Relaxed surfaces of Sr2N (R-3m)

Miller indices refer to the conventional cell with roughly a = 3.9 Å, c = 20.6 Å. A slab's termination, or an adsorbate's site, needn't be the most stable one. Unless it was free, the lattice is the bulk crystal's, which may come from another functional.

A (0001) slab (2 N and 4 Sr atoms), relaxed in r2SCAN+rVV10:
6
Lattice="3.8178 0 0 -1.9089 3.3063 0 0 0 25.0914" pbc="T T F"
Sr 0 0 7.77
N 0 2.204 9.063
Sr 1.909 1.102 10.503
Sr 0 2.204 14.588
N 1.909 1.102 16.029
Sr 0 0 17.321

A (10-17) slab (7 N and 14 Sr atoms), relaxed in r2SCAN+rVV10:
21
Lattice="3.8178 0 0 -1.9089 10.3936 0 0 0 29.2404" pbc="T T F"
Sr 0 10.043 7.765
Sr 0 6.753 8.21
N 1.909 8.407 8.221
Sr 0 2.284 9.904
N 1.909 0.576 10.164
Sr 1.909 9.205 10.578
Sr 1.909 4.775 12.119
N 0 3.032 12.383
Sr 1.909 1.313 12.682
Sr 0 7.216 14.358
N 1.909 5.485 14.62
Sr 0 3.754 14.882
Sr 1.909 9.658 16.559
N 0 7.939 16.858
Sr 1.909 6.196 17.121
Sr 1.909 1.766 18.663
N 0 0.001 19.076
Sr 0 8.687 19.337
N 1.909 2.563 21.019
Sr 0 4.217 21.03
Sr 0 0.927 21.475

A (20-25) slab (10 N and 20 Sr atoms), relaxed in r2SCAN+rVV10:
30
Lattice="3.8178 0 0 -1.9089 14.98 0 0 0 30.2819" pbc="T T F"
Sr 0 5.325 7.991
N 1.909 6.749 8.69
Sr 0 8.474 8.995
Sr 0 13.145 9.029
N 1.909 14.579 9.751
Sr 1.909 1.335 9.991
Sr 1.909 6.426 11.148
N 0 8.145 11.572
Sr 1.909 9.803 12.048
Sr 1.909 14.333 12.198
N 1.909 1.085 12.612
Sr 0 2.733 13.069
Sr 0 7.733 14.145
N 1.909 9.4 14.621
Sr 0 11.063 15.116
Sr 1.909 0.684 15.166
N 0 2.347 15.661
Sr 1.909 4.014 16.137
Sr 1.909 9.014 17.213
N 0 10.662 17.67
Sr 1.909 12.394 18.084
Sr 0 1.944 18.233
N 1.909 3.602 18.71
Sr 0 5.321 19.134
Sr 0 10.412 20.291
N 1.909 12.148 20.531
Sr 1.909 3.273 21.287
Sr 0 13.582 21.253
N 0 4.998 21.592
Sr 1.909 6.422 22.291

A (0 1 -1 11) slab (10 N and 20 Sr atoms), relaxed in r2SCAN+rVV10:
30
Lattice="3.8178 0 0 1.9089 13.9815 0 0 0 33.6856" pbc="T T F"
Sr 3.818 4.177 9.183
Sr 1.909 0.399 9.471
N 1.909 2.823 10.003
Sr 1.909 11.17 10.907
N 1.909 13.741 11.126
Sr 3.818 2.295 11.691
Sr 3.818 8.147 12.564
N 3.818 10.756 12.579
Sr 3.818 13.338 12.856
Sr 1.909 5.302 14.289
N 1.909 7.908 14.28
Sr 1.909 10.468 14.376
Sr 3.818 2.423 15.951
N 3.818 5.055 15.992
Sr 3.818 7.641 16.072
Sr 3.818 13.529 17.613
N 1.909 2.133 17.694
Sr 1.909 4.765 17.735
Sr 1.909 10.702 19.31
Sr 3.818 1.887 19.397
N 1.909 13.262 19.406
Sr 3.818 7.833 20.83
N 3.818 10.414 21.107
Sr 3.818 13.023 21.122
Sr 1.909 4.894 21.995
N 1.909 7.429 22.56
Sr 1.909 10 22.779
N 3.818 4.366 23.683
Sr 3.818 6.79 24.215
Sr 1.909 3.012 24.502

A (1 0 -1 10) slab (9 N and 18 Sr atoms), relaxed in r2SCAN+rVV10:
27
Lattice="3.8178 0 0 0 13.0374 0 0 0 30.6578" pbc="T T F"
Sr 0 7.914 7.807
N 1.909 6.401 8.562
Sr 0 4.762 8.829
Sr 1.909 10.875 9.458
N 0 9.284 10.015
Sr 1.909 7.59 10.735
Sr 0 0.74 11.224
N 1.909 12.107 11.731
Sr 0 10.453 12.356
Sr 1.909 3.53 12.992
N 0 1.843 13.541
Sr 1.909 0.198 14.125
Sr 0 6.318 14.775
N 1.909 4.652 15.329
Sr 0 2.987 15.882
Sr 1.909 9.107 16.533
N 0 7.462 17.116
Sr 1.909 5.775 17.666
Sr 0 11.889 18.302
N 1.909 10.235 18.927
Sr 0 8.564 19.434
Sr 1.909 1.715 19.923
N 0 0.021 20.643
Sr 1.909 11.467 21.2
Sr 0 4.542 21.829
N 1.909 2.904 22.096
Sr 0 1.391 22.851

A (02-27) slab (10 N and 20 Sr atoms), relaxed in r2SCAN+rVV10:
30
Lattice="3.8178 0 0 1.9089 15.9234 0 0 0 31.6649" pbc="T T F"
Sr 3.818 4.737 8.039
Sr 3.818 12.338 8.694
N 1.909 4.864 9.587
N 1.909 12.5 10.234
Sr 1.909 2.813 10.961
Sr 3.818 5.8 11.13
Sr 1.909 10.449 11.615
Sr 3.818 13.443 11.778
N 3.818 3.583 12.535
N 3.818 11.233 13.2
Sr 3.818 1.401 13.954
Sr 1.909 4.346 14.121
Sr 3.818 8.997 14.554
Sr 1.909 11.961 14.774
N 1.909 2.144 15.52
N 1.909 9.727 16.145
Sr 3.818 15.833 16.891
Sr 3.818 2.873 17.111
Sr 1.909 7.525 17.544
Sr 3.818 10.47 17.711
N 3.818 0.638 18.465
N 3.818 8.287 19.13
Sr 1.909 14.351 19.887
Sr 1.909 1.421 20.05
Sr 3.818 6.07 20.535
Sr 1.909 9.058 20.704
N 3.818 15.294 21.431
N 1.909 7.007 22.077
Sr 1.909 15.457 22.971
Sr 3.818 7.133 23.625

A (01-18) slab (8 N and 16 Sr atoms), relaxed in r2SCAN+rVV10:
24
Lattice="3.8178 0 0 0 11.236 0 0 0 33.2524" pbc="T T F"
Sr 0 4.699 8.609
Sr 1.909 1.19 9.749
N 1.909 3.658 9.78
N 0 0.899 11.479
Sr 0 3.523 11.554
Sr 0 9.546 11.733
Sr 1.909 0.813 13.256
N 1.909 9.482 13.461
Sr 1.909 6.913 13.853
Sr 0 9.476 15.272
N 0 6.921 15.583
Sr 0 4.321 15.897
Sr 1.909 6.894 17.356
N 1.909 4.294 17.669
Sr 1.909 1.739 17.98
Sr 0 4.302 19.399
N 0 1.733 19.792
Sr 0 10.402 19.996
Sr 1.909 1.669 21.519
Sr 1.909 7.693 21.698
N 1.909 10.317 21.773
N 0 7.557 23.472
Sr 0 10.026 23.503
Sr 1.909 6.517 24.644

A (01-15) slab (6 N and 12 Sr atoms), relaxed in r2SCAN+rVV10:
18
Lattice="3.8178 0 0 1.9089 8.8812 0 0 0 31.785" pbc="T T F"
Sr 3.818 4.995 7.888
N 1.909 4.654 9.4
Sr 1.909 2.341 10.25
Sr 3.818 5.199 11.12
N 3.818 2.702 11.959
Sr 3.818 0.289 12.915
Sr 1.909 3.116 13.684
N 1.909 0.684 14.596
Sr 3.818 7.107 15.466
Sr 3.818 1.073 16.319
N 1.909 7.496 17.189
Sr 1.909 5.064 18.101
Sr 3.818 7.891 18.87
N 3.818 5.478 19.826
Sr 3.818 2.981 20.665
Sr 1.909 5.839 21.535
N 1.909 3.525 22.385
Sr 3.818 3.185 23.897

A (1 2 -3 11) slab (10 N and 20 Sr atoms), relaxed in r2SCAN+rVV10:
30
Lattice="9.084 0 0 4.0114 9.2704 0 0 0 26.9906" pbc="T T F"
Sr 9.11 7.159 8.019
Sr 4.867 1.675 8.716
N 8.242 5.317 9.189
Sr 8.41 3.004 9.564
Sr 5.918 5.402 9.718
N 8.792 8.783 9.829
N 5.861 2.966 10.631
Sr 6.573 8.926 10.87
Sr 9.032 6.413 11.158
Sr 5.918 0.637 11.76
Sr 3.455 3.199 11.889
N 6.586 6.563 11.969
Sr 6.657 4.159 12.885
N 3.442 0.914 12.991
Sr 4.291 6.746 12.953
N 4.296 4.386 14
Sr 7.458 7.824 14.037
Sr 1.081 1.14 14.105
N 5.164 8.007 15.021
Sr 4.283 2.1 15.102
Sr 10.904 4.662 15.23
Sr 11.802 8.156 15.833
Sr 5.177 5.644 16.12
N 1.877 2.334 16.359
N 2.958 5.786 17.162
Sr 5.831 9.168 17.272
Sr 8.412 2.295 17.427
N 12.592 9.253 17.801
Sr 2.871 3.624 18.275
Sr 11.724 7.411 18.972

A (10-11) slab (5 N and 10 Sr atoms), relaxed in r2SCAN+rVV10:
15
Lattice="3.8178 0 0 -1.9089 7.0515 0 0 0 30.2138" pbc="T T F"
Sr 0 5.301 7.817
N 1.909 6.543 8.779
Sr 1.909 1.153 9.378
Sr 1.909 5.794 11.131
N 1.909 0.355 11.879
Sr 0 1.887 12.652
Sr 0 6.532 14.325
N 0 1.034 15.107
Sr 1.909 2.587 15.889
Sr 0 0.18 17.562
N 1.909 1.712 18.335
Sr 0 3.324 19.083
Sr 1.909 0.914 20.836
N 0 2.576 21.435
Sr 1.909 3.817 22.397

A (1 1 -2 12) slab (10 N and 20 Sr atoms), relaxed in r2SCAN+rVV10:
30
Lattice="6.6127 0 0 2.2042 10.335 0 0 0 28.9923" pbc="T T F"
Sr 6.861 4.126 7.813
Sr 3.362 2.34 8.98
N 2.199 4.375 9.017
Sr 4.053 5.706 9.587
N 5.51 3.417 9.866
Sr 6.659 1.056 10.246
Sr 1.02 4.263 11.103
N 2.21 1.767 11.318
Sr 5.511 9.849 11.581
Sr 4.355 2.838 12.228
N 5.511 0.481 12.479
Sr 2.214 8.475 12.841
Sr 1.097 1.373 13.58
N 4.41 9.356 13.88
Sr 5.5 7.031 14.163
Sr 6.623 10.333 14.829
N 7.714 8.008 15.112
Sr 2.209 5.656 15.413
Sr 3.296 8.89 16.152
N 4.408 6.549 16.513
Sr 5.564 4.191 16.764
Sr 6.612 7.515 17.411
N 7.709 5.263 17.674
Sr 2.287 2.766 17.889
Sr 3.26 5.973 18.747
N 4.409 3.613 19.127
Sr 5.866 1.324 19.405
N 1.108 2.654 19.975
Sr 6.557 4.69 20.013
Sr 3.058 2.903 21.179

A (13-41) slab (18 N and 36 Sr atoms), relaxed in r2SCAN+rVV10:
54
Lattice="9.084 0 0 0.2589 10.5643 0 0 0 32.3153" pbc="T T F"
Sr 3.969 3.236 7.818
Sr 8.196 1.718 8.753
N 5.977 2.511 8.805
Sr 1.392 5.918 8.762
N 3.571 5.064 9.451
Sr 8.062 8.643 9.721
Sr 6.088 4.583 9.986
N 1.19 7.801 10.357
Sr 5.387 1.09 10.636
Sr 3.694 7.267 10.703
N 7.871 0.285 10.941
Sr 1.435 10.096 11.507
Sr 3.065 3.902 11.576
N 5.533 3.239 12.176
Sr 7.932 2.467 12.519
Sr 0.719 6.748 12.526
N 3.193 6.097 12.986
Sr 7.526 9.702 13.311
Sr 5.606 5.386 13.529
N 0.83 9.008 13.861
Sr 4.931 2.032 14.308
Sr 3.272 8.273 14.347
N 7.365 1.285 14.752
Sr 2.607 4.92 15.199
Sr 0.698 0.593 15.277
N 5.041 4.195 15.75
Sr 0.267 7.836 16.115
Sr 7.471 3.457 16.2
N 2.697 7.098 16.565
Sr 6.782 0.136 17.039
Sr 5.132 6.374 17.116
N 0.373 10.009 17.563
Sr 4.467 3.02 17.969
Sr 2.808 9.261 18.008
N 6.908 2.285 18.454
Sr 2.133 5.907 18.786
Sr 0.212 1.592 19.004
N 4.545 5.196 19.329
Sr 7.02 4.546 19.789
Sr 8.89 8.826 19.796
N 2.205 8.055 20.14
Sr 4.674 7.391 20.74
Sr 6.303 1.198 20.808
N 8.692 0.444 21.374
Sr 4.045 4.026 21.612
Sr 2.351 10.204 21.679
N 6.549 3.493 21.958
Sr 1.65 6.711 22.33
Sr 8.76 2.65 22.594
N 4.168 6.229 22.864
N 1.761 8.783 23.51
Sr 6.346 5.376 23.553
Sr 8.626 9.576 23.562
Sr 3.769 8.057 24.497

A (11-29) slab (10 N and 20 Sr atoms), relaxed in r2SCAN+rVV10:
30
Lattice="6.6127 0 0 -1.1021 9.0169 0 0 0 30.402" pbc="T T F"
Sr 0.24 4.599 7.738
N 2.198 5.034 8.876
Sr 3.366 3.012 9.17
Sr 4.056 6.433 9.261
N 5.503 4.245 9.87
Sr 0.033 1.95 10.621
Sr 1.029 5.238 10.967
N 2.207 2.842 11.563
Sr 3.319 0.654 12.164
Sr 4.357 4.029 12.306
N 5.511 1.773 12.93
Sr 5.5 8.499 13.589
Sr 1.099 2.78 13.867
N 2.205 0.496 14.497
Sr 2.206 7.256 15.091
Sr 4.407 1.609 15.311
N 4.408 8.369 15.906
Sr 5.514 6.085 16.535
Sr 1.113 0.366 16.813
N 1.102 7.092 17.472
Sr 2.256 4.836 18.097
Sr 3.294 8.211 18.238
N 4.406 6.023 18.839
Sr 5.583 3.627 19.435
Sr -0.033 6.915 19.781
N 1.11 4.62 20.532
Sr 2.557 2.432 21.141
Sr 3.247 5.853 21.232
N 4.415 3.831 21.526
Sr -0.24 4.266 22.664
